Relaxed structures from a DFT study of the solute Mo on the (0001) surface of Ru (P63/mmc); unreconstructed, on the vicinal (01-19) surface with terraces 10.5 Å wide on average, between A and B steps in turn, one Mo per 8.1 Å of step

They can include metastable forms, forms that only their symmetry keeps from distorting, and reference structures, such as a clean host or a free molecule. Many lattices were held, and may come from another functional.

A slab (1 Mo and 137 Ru atoms), relaxed in PBEsol with the first 69 atoms held:
138
Lattice="8.0601 0 0 4.0301 21.3647 0 0 0 24.2" pbc="T T F"
Ru 2.687 12.112 5.488
Ru 5.373 12.112 5.488
Ru 8.06 12.112 5.488
Ru 1.343 1.81 5.565
Ru 4.03 1.81 5.565
Ru 6.717 1.81 5.565
Ru 4.03 14.392 5.949
Ru 6.717 14.392 5.949
Ru 9.403 14.392 5.949
Ru 2.687 4.09 6.026
Ru 5.373 4.09 6.026
Ru 8.06 4.09 6.026
Ru 5.373 16.673 6.41
Ru 8.06 16.673 6.41
Ru 10.747 16.673 6.41
Ru 1.343 6.371 6.487
Ru 4.03 6.371 6.487
Ru 6.717 6.371 6.487
Ru 2.687 8.651 6.949
Ru 5.373 8.651 6.949
Ru 8.06 8.651 6.949
Ru 4.03 18.954 6.872
Ru 6.717 18.954 6.872
Ru 9.403 18.954 6.872
Ru 5.373 21.234 7.333
Ru 8.06 21.234 7.333
Ru 10.747 21.234 7.333
Ru 4.03 10.932 7.41
Ru 6.717 10.932 7.41
Ru 9.403 10.932 7.41
Ru 2.687 2.15 7.794
Ru 5.373 2.15 7.794
Ru 8.06 2.15 7.794
Ru 2.687 13.213 7.871
Ru 5.373 13.213 7.871
Ru 8.06 13.213 7.871
Ru 1.343 4.431 8.255
Ru 4.03 4.431 8.255
Ru 6.717 4.431 8.255
Ru 4.03 15.493 8.332
Ru 6.717 15.493 8.332
Ru 9.403 15.493 8.332
Ru 2.687 6.711 8.717
Ru 5.373 6.711 8.717
Ru 8.06 6.711 8.717
Ru 5.373 17.774 8.793
Ru 8.06 17.774 8.793
Ru 10.747 17.774 8.793
Ru 4.03 8.992 9.178
Ru 6.717 8.992 9.178
Ru 9.403 8.992 9.178
Ru 4.03 20.054 9.255
Ru 6.717 20.054 9.255
Ru 9.403 20.054 9.255
Ru 2.687 11.272 9.639
Ru 5.373 11.272 9.639
Ru 8.06 11.272 9.639
Ru 1.343 0.97 9.716
Ru 4.03 0.97 9.716
Ru 6.717 0.97 9.716
Ru 4.03 13.553 10.1
Ru 6.717 13.553 10.1
Ru 9.403 13.553 10.1
Ru 2.687 3.251 10.177
Ru 5.373 3.251 10.177
Ru 8.06 3.251 10.177
Ru 5.373 15.834 10.562
Ru 8.06 15.834 10.562
Ru 10.747 15.834 10.562
Ru 1.343 5.529 10.646
Ru 4.027 5.525 10.631
Ru 6.72 5.525 10.631
Ru 4.03 18.118 11.008
Ru 6.717 18.118 11.008
Ru 9.403 18.12 11.011
Ru 2.682 7.822 11.09
Ru 5.373 7.821 11.09
Ru 8.065 7.822 11.09
Ru 5.373 20.412 11.494
Ru 8.059 20.411 11.491
Ru 10.748 20.411 11.491
Ru 4.03 10.114 11.557
Ru 6.717 10.114 11.557
Ru 9.403 10.115 11.558
Ru 2.686 1.306 11.963
Ru 5.373 1.308 11.971
Ru 8.061 1.306 11.963
Ru 2.687 12.379 12.036
Ru 5.373 12.38 12.034
Ru 8.06 12.379 12.036
Ru 1.343 3.581 12.436
Ru 4.027 3.586 12.439
Ru 6.72 3.586 12.439
Ru 4.03 14.653 12.512
Ru 6.717 14.653 12.512
Ru 9.403 14.652 12.513
Ru 2.683 5.862 12.891
Ru 5.373 5.865 12.875
Ru 8.064 5.862 12.891
Ru 5.373 16.925 12.941
Ru 8.059 16.923 12.942
Ru 10.748 16.923 12.942
Ru 4.032 8.142 13.32
Ru 6.715 8.142 13.32
Ru 9.403 8.144 13.329
Ru 4.028 19.206 13.392
Ru 6.719 19.206 13.392
Ru 9.403 19.213 13.392
Ru 2.684 10.468 13.822
Ru 5.373 10.473 13.821
Ru 8.063 10.468 13.822
Ru 4.029 0.148 13.88
Ru 6.718 0.148 13.88
Ru 1.343 0.161 13.887
Ru 4.03 12.739 14.204
Ru 6.717 12.739 14.204
Ru 9.403 12.737 14.205
Ru 2.698 2.397 14.277
Ru 5.373 2.423 14.286
Ru 8.049 2.397 14.277
Ru 5.373 14.993 14.647
Ru 8.059 14.995 14.649
Ru 10.748 14.995 14.649
Mo 1.343 4.689 14.747
Ru 4.048 4.683 14.734
Ru 6.699 4.683 14.734
Ru 4.03 17.305 15.096
Ru 6.717 17.305 15.096
Ru 9.403 17.306 15.096
Ru 2.683 7.042 15.176
Ru 5.373 7.008 15.156
Ru 8.064 7.042 15.176
Ru 5.373 19.465 15.494
Ru 8.06 19.458 15.497
Ru 10.747 19.458 15.497
Ru 4.043 9.187 15.578
Ru 6.704 9.187 15.578
Ru 9.403 9.178 15.6

A slab (1 Mo and 137 Ru atoms), relaxed in PBEsol with the first 69 atoms held:
138
Lattice="8.0601 0 0 4.0301 21.3647 0 0 0 24.2" pbc="T T F"
Ru 2.687 12.112 5.488
Ru 5.373 12.112 5.488
Ru 8.06 12.112 5.488
Ru 1.343 1.81 5.565
Ru 4.03 1.81 5.565
Ru 6.717 1.81 5.565
Ru 4.03 14.392 5.949
Ru 6.717 14.392 5.949
Ru 9.403 14.392 5.949
Ru 2.687 4.09 6.026
Ru 5.373 4.09 6.026
Ru 8.06 4.09 6.026
Ru 5.373 16.673 6.41
Ru 8.06 16.673 6.41
Ru 10.747 16.673 6.41
Ru 1.343 6.371 6.487
Ru 4.03 6.371 6.487
Ru 6.717 6.371 6.487
Ru 2.687 8.651 6.949
Ru 5.373 8.651 6.949
Ru 8.06 8.651 6.949
Ru 4.03 18.954 6.872
Ru 6.717 18.954 6.872
Ru 9.403 18.954 6.872
Ru 5.373 21.234 7.333
Ru 8.06 21.234 7.333
Ru 10.747 21.234 7.333
Ru 4.03 10.932 7.41
Ru 6.717 10.932 7.41
Ru 9.403 10.932 7.41
Ru 2.687 2.15 7.794
Ru 5.373 2.15 7.794
Ru 8.06 2.15 7.794
Ru 2.687 13.213 7.871
Ru 5.373 13.213 7.871
Ru 8.06 13.213 7.871
Ru 1.343 4.431 8.255
Ru 4.03 4.431 8.255
Ru 6.717 4.431 8.255
Ru 4.03 15.493 8.332
Ru 6.717 15.493 8.332
Ru 9.403 15.493 8.332
Ru 2.687 6.711 8.717
Ru 5.373 6.711 8.717
Ru 8.06 6.711 8.717
Ru 5.373 17.774 8.793
Ru 8.06 17.774 8.793
Ru 10.747 17.774 8.793
Ru 4.03 8.992 9.178
Ru 6.717 8.992 9.178
Ru 9.403 8.992 9.178
Ru 4.03 20.054 9.255
Ru 6.717 20.054 9.255
Ru 9.403 20.054 9.255
Ru 2.687 11.272 9.639
Ru 5.373 11.272 9.639
Ru 8.06 11.272 9.639
Ru 1.343 0.97 9.716
Ru 4.03 0.97 9.716
Ru 6.717 0.97 9.716
Ru 4.03 13.553 10.1
Ru 6.717 13.553 10.1
Ru 9.403 13.553 10.1
Ru 2.687 3.251 10.177
Ru 5.373 3.251 10.177
Ru 8.06 3.251 10.177
Ru 5.373 15.834 10.562
Ru 8.06 15.834 10.562
Ru 10.747 15.834 10.562
Ru 1.344 5.53 10.637
Ru 4.03 5.53 10.637
Ru 6.717 5.528 10.635
Ru 4.029 18.12 11.009
Ru 6.717 18.122 11.008
Ru 9.404 18.12 11.009
Ru 2.687 7.824 11.094
Ru 5.374 7.82 11.095
Ru 8.059 7.82 11.095
Ru 5.375 20.416 11.494
Ru 8.058 20.416 11.494
Ru 10.747 20.415 11.491
Ru 4.029 10.109 11.57
Ru 6.717 10.117 11.559
Ru 9.404 10.109 11.57
Ru 2.687 1.309 11.965
Ru 5.374 1.311 11.965
Ru 8.06 1.311 11.965
Ru 2.687 12.392 12.033
Ru 5.365 12.379 12.048
Ru 8.069 12.379 12.048
Ru 1.344 3.584 12.424
Ru 4.03 3.584 12.424
Ru 6.717 3.588 12.423
Ru 4.028 14.658 12.513
Ru 6.717 14.656 12.513
Ru 9.406 14.658 12.513
Ru 2.687 5.862 12.875
Ru 5.375 5.858 12.878
Ru 8.058 5.858 12.878
Ru 5.374 16.933 12.941
Ru 8.06 16.933 12.941
Ru 10.747 16.931 12.943
Ru 4.029 8.128 13.329
Ru 6.717 8.137 13.321
Ru 9.405 8.128 13.329
Ru 4.032 19.218 13.392
Ru 6.717 19.213 13.396
Ru 9.402 19.218 13.392
Ru 5.393 10.466 13.829
Ru 8.041 10.466 13.829
Ru 1.342 0.164 13.883
Ru 4.031 0.164 13.883
Ru 6.717 0.162 13.881
Mo 2.687 10.46 13.874
Ru 6.717 12.745 14.212
Ru 4.042 12.76 14.216
Ru 9.392 12.76 14.216
Ru 2.687 2.424 14.269
Ru 5.369 2.425 14.27
Ru 8.064 2.425 14.27
Ru 10.747 15.003 14.65
Ru 1.342 4.688 14.724
Ru 4.031 4.688 14.724
Ru 6.717 4.685 14.727
Ru 5.376 15.007 14.652
Ru 8.058 15.007 14.652
Ru 4.034 17.32 15.098
Ru 6.717 17.301 15.096
Ru 9.4 17.32 15.098
Ru 2.687 7.004 15.17
Ru 5.38 6.978 15.161
Ru 8.054 6.978 15.161
Ru 5.374 19.466 15.498
Ru 8.059 19.466 15.498
Ru 10.747 19.468 15.496
Ru 4.022 9.156 15.604
Ru 6.717 9.169 15.582
Ru 9.411 9.156 15.604

A slab (1 Mo and 137 Ru atoms), relaxed in PBEsol with the first 69 atoms held:
138
Lattice="8.0601 0 0 4.0301 21.3647 0 0 0 24.2" pbc="T T F"
Ru 2.687 12.112 5.488
Ru 5.373 12.112 5.488
Ru 8.06 12.112 5.488
Ru 1.343 1.81 5.565
Ru 4.03 1.81 5.565
Ru 6.717 1.81 5.565
Ru 4.03 14.392 5.949
Ru 6.717 14.392 5.949
Ru 9.403 14.392 5.949
Ru 2.687 4.09 6.026
Ru 5.373 4.09 6.026
Ru 8.06 4.09 6.026
Ru 5.373 16.673 6.41
Ru 8.06 16.673 6.41
Ru 10.747 16.673 6.41
Ru 1.343 6.371 6.487
Ru 4.03 6.371 6.487
Ru 6.717 6.371 6.487
Ru 2.687 8.651 6.949
Ru 5.373 8.651 6.949
Ru 8.06 8.651 6.949
Ru 4.03 18.954 6.872
Ru 6.717 18.954 6.872
Ru 9.403 18.954 6.872
Ru 5.373 21.234 7.333
Ru 8.06 21.234 7.333
Ru 10.747 21.234 7.333
Ru 4.03 10.932 7.41
Ru 6.717 10.932 7.41
Ru 9.403 10.932 7.41
Ru 2.687 2.15 7.794
Ru 5.373 2.15 7.794
Ru 8.06 2.15 7.794
Ru 2.687 13.213 7.871
Ru 5.373 13.213 7.871
Ru 8.06 13.213 7.871
Ru 1.343 4.431 8.255
Ru 4.03 4.431 8.255
Ru 6.717 4.431 8.255
Ru 4.03 15.493 8.332
Ru 6.717 15.493 8.332
Ru 9.403 15.493 8.332
Ru 2.687 6.711 8.717
Ru 5.373 6.711 8.717
Ru 8.06 6.711 8.717
Ru 5.373 17.774 8.793
Ru 8.06 17.774 8.793
Ru 10.747 17.774 8.793
Ru 4.03 8.992 9.178
Ru 6.717 8.992 9.178
Ru 9.403 8.992 9.178
Ru 4.03 20.054 9.255
Ru 6.717 20.054 9.255
Ru 9.403 20.054 9.255
Ru 2.687 11.272 9.639
Ru 5.373 11.272 9.639
Ru 8.06 11.272 9.639
Ru 1.343 0.97 9.716
Ru 4.03 0.97 9.716
Ru 6.717 0.97 9.716
Ru 4.03 13.553 10.1
Ru 6.717 13.553 10.1
Ru 9.403 13.553 10.1
Ru 2.687 3.251 10.177
Ru 5.373 3.251 10.177
Ru 8.06 3.251 10.177
Ru 5.373 15.834 10.562
Ru 8.06 15.834 10.562
Ru 10.747 15.834 10.562
Ru 1.343 5.532 10.637
Ru 4.03 5.531 10.639
Ru 6.717 5.531 10.639
Ru 4.029 18.12 11.009
Ru 6.718 18.12 11.009
Ru 9.403 18.12 11.009
Ru 2.692 7.826 11.09
Ru 5.373 7.822 11.095
Ru 8.055 7.826 11.09
Ru 5.373 20.413 11.493
Ru 8.058 20.415 11.495
Ru 10.748 20.415 11.495
Ru 4.03 10.11 11.553
Ru 6.717 10.11 11.553
Ru 9.403 10.112 11.561
Ru 2.685 1.311 11.965
Ru 5.373 1.315 11.967
Ru 8.062 1.311 11.965
Ru 2.682 12.384 12.035
Ru 5.373 12.379 12.036
Ru 8.065 12.384 12.035
Ru 1.343 3.589 12.426
Ru 4.03 3.584 12.423
Ru 6.717 3.584 12.423
Ru 4.031 14.653 12.513
Ru 6.716 14.653 12.513
Ru 9.403 14.654 12.512
Ru 2.686 5.868 12.877
Ru 5.373 5.863 12.879
Ru 8.06 5.868 12.877
Ru 5.373 16.928 12.942
Ru 8.06 16.927 12.943
Ru 10.747 16.927 12.943
Ru 4.028 8.14 13.335
Ru 6.719 8.14 13.335
Ru 9.403 8.144 13.338
Ru 4.03 19.214 13.395
Ru 6.717 19.214 13.395
Ru 9.403 19.212 13.393
Ru 2.692 10.466 13.834
Ru 5.373 10.469 13.828
Ru 8.055 10.466 13.834
Ru 1.343 0.16 13.883
Ru 4.028 0.163 13.883
Ru 6.719 0.163 13.883
Ru 4.032 12.743 14.204
Ru 6.715 12.743 14.204
Ru 9.403 12.742 14.207
Ru 2.689 2.422 14.269
Ru 5.373 2.43 14.274
Ru 8.058 2.422 14.269
Ru 5.373 15 14.648
Ru 8.059 14.995 14.65
Ru 10.748 14.995 14.65
Ru 1.343 4.702 14.724
Ru 4.03 4.689 14.726
Ru 6.717 4.689 14.726
Ru 4.031 17.31 15.096
Ru 6.716 17.31 15.096
Ru 9.403 17.308 15.098
Ru 2.697 6.984 15.171
Ru 5.373 6.99 15.18
Ru 8.05 6.984 15.171
Ru 5.373 19.465 15.498
Ru 8.061 19.464 15.496
Ru 10.746 19.464 15.496
Ru 4.051 9.166 15.596
Ru 6.696 9.166 15.596
Mo 9.403 9.21 15.585

A slab (1 Mo and 138 Ru atoms), relaxed in PBEsol with the first 69 atoms held:
139
Lattice="8.0601 0 0 4.0301 21.3647 0 0 0 24.2" pbc="T T F"
Ru 2.687 12.112 5.488
Ru 5.373 12.112 5.488
Ru 8.06 12.112 5.488
Ru 1.343 1.81 5.565
Ru 4.03 1.81 5.565
Ru 6.717 1.81 5.565
Ru 4.03 14.392 5.949
Ru 6.717 14.392 5.949
Ru 9.403 14.392 5.949
Ru 2.687 4.09 6.026
Ru 5.373 4.09 6.026
Ru 8.06 4.09 6.026
Ru 5.373 16.673 6.41
Ru 8.06 16.673 6.41
Ru 10.747 16.673 6.41
Ru 1.343 6.371 6.487
Ru 4.03 6.371 6.487
Ru 6.717 6.371 6.487
Ru 2.687 8.651 6.949
Ru 5.373 8.651 6.949
Ru 8.06 8.651 6.949
Ru 4.03 18.954 6.872
Ru 6.717 18.954 6.872
Ru 9.403 18.954 6.872
Ru 5.373 21.234 7.333
Ru 8.06 21.234 7.333
Ru 10.747 21.234 7.333
Ru 4.03 10.932 7.41
Ru 6.717 10.932 7.41
Ru 9.403 10.932 7.41
Ru 2.687 2.15 7.794
Ru 5.373 2.15 7.794
Ru 8.06 2.15 7.794
Ru 2.687 13.213 7.871
Ru 5.373 13.213 7.871
Ru 8.06 13.213 7.871
Ru 1.343 4.431 8.255
Ru 4.03 4.431 8.255
Ru 6.717 4.431 8.255
Ru 4.03 15.493 8.332
Ru 6.717 15.493 8.332
Ru 9.403 15.493 8.332
Ru 2.687 6.711 8.717
Ru 5.373 6.711 8.717
Ru 8.06 6.711 8.717
Ru 5.373 17.774 8.793
Ru 8.06 17.774 8.793
Ru 10.747 17.774 8.793
Ru 4.03 8.992 9.178
Ru 6.717 8.992 9.178
Ru 9.403 8.992 9.178
Ru 4.03 20.054 9.255
Ru 6.717 20.054 9.255
Ru 9.403 20.054 9.255
Ru 2.687 11.272 9.639
Ru 5.373 11.272 9.639
Ru 8.06 11.272 9.639
Ru 1.343 0.97 9.716
Ru 4.03 0.97 9.716
Ru 6.717 0.97 9.716
Ru 4.03 13.553 10.1
Ru 6.717 13.553 10.1
Ru 9.403 13.553 10.1
Ru 2.687 3.251 10.177
Ru 5.373 3.251 10.177
Ru 8.06 3.251 10.177
Ru 5.373 15.834 10.562
Ru 8.06 15.834 10.562
Ru 10.747 15.834 10.562
Ru 1.341 5.532 10.639
Ru 4.03 5.531 10.639
Ru 6.719 5.532 10.639
Ru 4.03 18.12 11.008
Ru 6.717 18.122 11.012
Ru 9.404 18.122 11.012
Ru 2.687 7.817 11.097
Ru 5.374 7.817 11.097
Ru 8.06 7.819 11.091
Ru 5.374 20.413 11.496
Ru 8.06 20.416 11.495
Ru 10.747 20.413 11.496
Ru 4.03 10.107 11.564
Ru 6.696 10.113 11.553
Ru 9.425 10.113 11.553
Ru 2.685 1.313 11.969
Ru 5.375 1.313 11.969
Ru 8.06 1.312 11.964
Ru 2.684 12.382 12.034
Ru 5.377 12.382 12.034
Ru 8.06 12.39 12.021
Ru 1.34 3.586 12.428
Ru 4.03 3.589 12.428
Ru 6.72 3.586 12.428
Ru 4.03 14.653 12.503
Ru 6.729 14.657 12.504
Ru 9.391 14.657 12.504
Ru 2.688 5.856 12.876
Ru 5.372 5.856 12.876
Ru 8.06 5.878 12.888
Ru 5.371 16.931 12.946
Ru 8.06 16.931 12.948
Ru 10.749 16.931 12.946
Ru 4.03 8.122 13.326
Ru 6.713 8.15 13.327
Ru 9.408 8.15 13.327
Ru 4.03 19.213 13.398
Ru 6.718 19.212 13.398
Ru 9.402 19.212 13.398
Ru 8.06 10.398 13.736
Ru 2.705 10.467 13.833
Ru 5.355 10.467 13.833
Ru 1.342 0.164 13.882
Ru 4.03 0.167 13.882
Ru 6.718 0.164 13.882
Ru 4.03 12.754 14.209
Ru 2.683 2.424 14.273
Ru 5.377 2.424 14.273
Ru 8.06 2.424 14.275
Ru 6.659 12.736 14.289
Ru 9.461 12.736 14.289
Ru 5.369 14.995 14.649
Ru 10.751 14.995 14.649
Ru 1.337 4.697 14.726
Ru 4.03 4.712 14.733
Ru 6.723 4.697 14.726
Ru 8.06 15.018 14.671
Ru 4.03 17.324 15.101
Ru 6.718 17.304 15.096
Ru 9.402 17.304 15.096
Ru 2.693 6.981 15.17
Ru 5.367 6.981 15.17
Ru 8.06 7.023 15.175
Ru 5.376 19.469 15.501
Ru 8.06 19.467 15.5
Ru 10.744 19.469 15.501
Ru 4.03 9.154 15.585
Ru 6.714 9.228 15.606
Ru 9.406 9.228 15.606
Mo 8.06 11.54 15.881

A slab (1 Mo and 137 Ru atoms), relaxed in PBEsol with the first 69 atoms held:
138
Lattice="8.0601 0 0 4.0301 21.3647 0 0 0 24.2" pbc="T T F"
Ru 2.687 12.112 5.488
Ru 5.373 12.112 5.488
Ru 8.06 12.112 5.488
Ru 1.343 1.81 5.565
Ru 4.03 1.81 5.565
Ru 6.717 1.81 5.565
Ru 4.03 14.392 5.949
Ru 6.717 14.392 5.949
Ru 9.403 14.392 5.949
Ru 2.687 4.09 6.026
Ru 5.373 4.09 6.026
Ru 8.06 4.09 6.026
Ru 5.373 16.673 6.41
Ru 8.06 16.673 6.41
Ru 10.747 16.673 6.41
Ru 1.343 6.371 6.487
Ru 4.03 6.371 6.487
Ru 6.717 6.371 6.487
Ru 2.687 8.651 6.949
Ru 5.373 8.651 6.949
Ru 8.06 8.651 6.949
Ru 4.03 18.954 6.872
Ru 6.717 18.954 6.872
Ru 9.403 18.954 6.872
Ru 5.373 21.234 7.333
Ru 8.06 21.234 7.333
Ru 10.747 21.234 7.333
Ru 4.03 10.932 7.41
Ru 6.717 10.932 7.41
Ru 9.403 10.932 7.41
Ru 2.687 2.15 7.794
Ru 5.373 2.15 7.794
Ru 8.06 2.15 7.794
Ru 2.687 13.213 7.871
Ru 5.373 13.213 7.871
Ru 8.06 13.213 7.871
Ru 1.343 4.431 8.255
Ru 4.03 4.431 8.255
Ru 6.717 4.431 8.255
Ru 4.03 15.493 8.332
Ru 6.717 15.493 8.332
Ru 9.403 15.493 8.332
Ru 2.687 6.711 8.717
Ru 5.373 6.711 8.717
Ru 8.06 6.711 8.717
Ru 5.373 17.774 8.793
Ru 8.06 17.774 8.793
Ru 10.747 17.774 8.793
Ru 4.03 8.992 9.178
Ru 6.717 8.992 9.178
Ru 9.403 8.992 9.178
Ru 4.03 20.054 9.255
Ru 6.717 20.054 9.255
Ru 9.403 20.054 9.255
Ru 2.687 11.272 9.639
Ru 5.373 11.272 9.639
Ru 8.06 11.272 9.639
Ru 1.343 0.97 9.716
Ru 4.03 0.97 9.716
Ru 6.717 0.97 9.716
Ru 4.03 13.553 10.1
Ru 6.717 13.553 10.1
Ru 9.403 13.553 10.1
Ru 2.687 3.251 10.177
Ru 5.373 3.251 10.177
Ru 8.06 3.251 10.177
Ru 5.373 15.834 10.562
Ru 8.06 15.834 10.562
Ru 10.747 15.834 10.562
Ru 1.343 5.532 10.637
Ru 4.029 5.532 10.636
Ru 6.718 5.532 10.636
Ru 4.026 18.12 11.008
Ru 6.72 18.12 11.008
Ru 9.403 18.118 11.012
Ru 2.686 7.822 11.092
Ru 5.373 7.823 11.092
Ru 8.061 7.822 11.092
Ru 5.373 20.415 11.521
Ru 8.053 20.422 11.508
Ru 10.754 20.422 11.508
Ru 4.029 10.115 11.558
Ru 6.717 10.115 11.558
Ru 9.403 10.117 11.559
Ru 2.686 1.311 11.964
Ru 5.373 1.314 11.966
Ru 8.061 1.311 11.964
Ru 2.687 12.378 12.035
Ru 5.373 12.378 12.036
Ru 8.06 12.378 12.035
Ru 1.343 3.586 12.432
Ru 4.032 3.593 12.424
Ru 6.714 3.593 12.424
Ru 4.031 14.651 12.512
Ru 6.715 14.651 12.512
Ru 9.403 14.652 12.511
Ru 2.686 5.869 12.874
Ru 5.373 5.871 12.872
Ru 8.061 5.869 12.874
Ru 5.373 16.92 12.941
Ru 8.061 16.92 12.944
Ru 10.746 16.92 12.944
Ru 4.031 8.143 13.318
Ru 6.716 8.143 13.318
Ru 9.403 8.142 13.322
Ru 4.02 19.194 13.398
Ru 6.727 19.194 13.398
Ru 9.403 19.209 13.4
Ru 2.688 10.467 13.826
Ru 5.373 10.461 13.82
Ru 8.059 10.467 13.826
Ru 4.026 0.149 13.893
Ru 6.721 0.149 13.893
Mo 1.343 0.155 13.963
Ru 4.029 12.736 14.204
Ru 6.718 12.736 14.204
Ru 9.403 12.733 14.203
Ru 5.373 2.431 14.262
Ru 2.689 2.466 14.28
Ru 8.058 2.466 14.28
Ru 5.373 14.991 14.649
Ru 8.058 14.991 14.649
Ru 10.749 14.991 14.649
Ru 1.343 4.691 14.729
Ru 4.03 4.703 14.728
Ru 6.717 4.703 14.728
Ru 4.018 17.284 15.095
Ru 6.729 17.284 15.095
Ru 9.403 17.304 15.101
Ru 2.692 7.022 15.163
Ru 5.373 7.007 15.159
Ru 8.054 7.022 15.163
Ru 5.373 19.478 15.507
Ru 8.053 19.455 15.506
Ru 10.754 19.455 15.506
Ru 4.03 9.17 15.583
Ru 6.717 9.17 15.583
Ru 9.403 9.172 15.586

A slab (1 Mo and 137 Ru atoms), relaxed in PBEsol with the first 69 atoms held:
138
Lattice="8.0601 0 0 4.0301 21.3647 0 0 0 24.2" pbc="T T F"
Ru 2.687 12.112 5.488
Ru 5.373 12.112 5.488
Ru 8.06 12.112 5.488
Ru 1.343 1.81 5.565
Ru 4.03 1.81 5.565
Ru 6.717 1.81 5.565
Ru 4.03 14.392 5.949
Ru 6.717 14.392 5.949
Ru 9.403 14.392 5.949
Ru 2.687 4.09 6.026
Ru 5.373 4.09 6.026
Ru 8.06 4.09 6.026
Ru 5.373 16.673 6.41
Ru 8.06 16.673 6.41
Ru 10.747 16.673 6.41
Ru 1.343 6.371 6.487
Ru 4.03 6.371 6.487
Ru 6.717 6.371 6.487
Ru 2.687 8.651 6.949
Ru 5.373 8.651 6.949
Ru 8.06 8.651 6.949
Ru 4.03 18.954 6.872
Ru 6.717 18.954 6.872
Ru 9.403 18.954 6.872
Ru 5.373 21.234 7.333
Ru 8.06 21.234 7.333
Ru 10.747 21.234 7.333
Ru 4.03 10.932 7.41
Ru 6.717 10.932 7.41
Ru 9.403 10.932 7.41
Ru 2.687 2.15 7.794
Ru 5.373 2.15 7.794
Ru 8.06 2.15 7.794
Ru 2.687 13.213 7.871
Ru 5.373 13.213 7.871
Ru 8.06 13.213 7.871
Ru 1.343 4.431 8.255
Ru 4.03 4.431 8.255
Ru 6.717 4.431 8.255
Ru 4.03 15.493 8.332
Ru 6.717 15.493 8.332
Ru 9.403 15.493 8.332
Ru 2.687 6.711 8.717
Ru 5.373 6.711 8.717
Ru 8.06 6.711 8.717
Ru 5.373 17.774 8.793
Ru 8.06 17.774 8.793
Ru 10.747 17.774 8.793
Ru 4.03 8.992 9.178
Ru 6.717 8.992 9.178
Ru 9.403 8.992 9.178
Ru 4.03 20.054 9.255
Ru 6.717 20.054 9.255
Ru 9.403 20.054 9.255
Ru 2.687 11.272 9.639
Ru 5.373 11.272 9.639
Ru 8.06 11.272 9.639
Ru 1.343 0.97 9.716
Ru 4.03 0.97 9.716
Ru 6.717 0.97 9.716
Ru 4.03 13.553 10.1
Ru 6.717 13.553 10.1
Ru 9.403 13.553 10.1
Ru 2.687 3.251 10.177
Ru 5.373 3.251 10.177
Ru 8.06 3.251 10.177
Ru 5.373 15.834 10.562
Ru 8.06 15.834 10.562
Ru 10.747 15.834 10.562
Ru 1.344 5.531 10.636
Ru 4.03 5.531 10.636
Ru 6.717 5.53 10.637
Ru 4.024 18.121 11.002
Ru 6.717 18.119 11.013
Ru 9.41 18.121 11.002
Ru 2.687 7.819 11.094
Ru 5.372 7.823 11.092
Ru 8.061 7.823 11.092
Ru 5.373 20.421 11.497
Ru 8.061 20.421 11.497
Ru 10.747 20.41 11.491
Ru 4.029 10.114 11.558
Ru 6.717 10.114 11.558
Ru 9.404 10.114 11.558
Ru 2.687 1.306 11.975
Ru 5.368 1.311 11.954
Ru 8.065 1.311 11.954
Ru 2.687 12.378 12.04
Ru 5.373 12.38 12.036
Ru 8.06 12.38 12.036
Ru 1.343 3.588 12.426
Ru 4.03 3.588 12.426
Ru 6.717 3.584 12.424
Ru 6.717 14.648 12.507
Ru 4.03 14.652 12.513
Ru 9.404 14.652 12.513
Ru 2.687 5.863 12.877
Ru 5.374 5.866 12.874
Ru 8.059 5.866 12.874
Ru 5.37 16.928 12.941
Ru 8.064 16.928 12.941
Ru 10.747 16.921 12.952
Ru 4.031 8.141 13.321
Ru 6.717 8.14 13.319
Ru 9.402 8.141 13.321
Ru 4.031 19.203 13.396
Ru 6.717 19.218 13.403
Ru 9.403 19.203 13.396
Ru 2.687 10.464 13.822
Ru 5.369 10.467 13.826
Ru 8.065 10.467 13.826
Ru 1.336 0.152 13.891
Ru 4.037 0.152 13.891
Ru 6.717 0.173 13.912
Ru 4.035 12.733 14.204
Ru 6.717 12.735 14.203
Ru 9.399 12.733 14.204
Ru 2.687 2.434 14.271
Ru 5.371 2.433 14.272
Ru 8.063 2.433 14.272
Ru 5.373 15 14.648
Ru 8.06 15 14.648
Ru 1.344 4.694 14.725
Ru 4.03 4.694 14.725
Ru 6.717 4.688 14.723
Ru 10.747 15.001 14.662
Ru 4.03 17.276 15.09
Ru 6.717 17.296 15.092
Ru 9.404 17.276 15.09
Ru 2.687 7.008 15.161
Ru 5.373 7.014 15.163
Ru 8.06 7.014 15.163
Ru 5.38 19.452 15.521
Ru 8.053 19.452 15.521
Mo 10.747 19.613 15.472
Ru 4.031 9.168 15.585
Ru 6.717 9.171 15.58
Ru 9.403 9.168 15.585
